Relaxed crystal structures

TiCl2 (P-3m1), relaxed in r2SCAN+U+rVV10:
{"group": "P-3m1", "cell": {"a": 3.705, "c": 5.791}, "sites": [["Ti", "1a", 0, 0, 0], ["Cl", "2d", "1/3", "2/3", 0.2416]]}

InTiCl3 (C2/c), relaxed in r2SCAN+U+rVV10:
{"group": "C2/c", "cell": {"a": 6.887, "b": 12.055, "c": 6.214, "beta": 99.63}, "sites": [["In", "4e", 0, 0.3277, 0.25], ["Ti", "4a", 0, 0, 0], ["Cl", "4e", 0, 0.8332, 0.25], ["Cl", "8f", 0.2572, 0.0817, 0.3036]]}

TiCl2 (C2/c), relaxed in r2SCAN+U+rVV10:
{"group": "C2/c", "cell": {"a": 7.111, "b": 12.677, "c": 6.088, "beta": 93.36}, "sites": [["Ti", "4a", 0, 0, 0], ["Ti", "4c", 0.25, 0.25, 0], ["Cl", "4e", 0, 0.1649, 0.25], ["Cl", "4e", 0, 0.671, 0.25], ["Cl", "8f", 0.2473, 0.9227, 0.2742]]}

CsTiCl4 (P4/mmm), relaxed in r2SCAN+U+rVV10:
{"group": "P4/mmm", "cell": {"a": 4.885, "c": 7.889}, "sites": [["Cs", "1d", 0.5, 0.5, 0.5], ["Ti", "1a", 0, 0, 0], ["Cl", "2f", 0, 0.5, 0], ["Cl", "2g", 0, 0, 0.3004]]}

KTiCl3 (C2/c), relaxed in r2SCAN+U+rVV10:
{"group": "C2/c", "cell": {"a": 6.9, "b": 12.056, "c": 6.214, "beta": 101.05}, "sites": [["K", "4e", 0, 0.3214, 0.25], ["Ti", "4a", 0, 0, 0], ["Cl", "4e", 0, 0.8328, 0.25], ["Cl", "8f", 0.2567, 0.083, 0.3106]]}
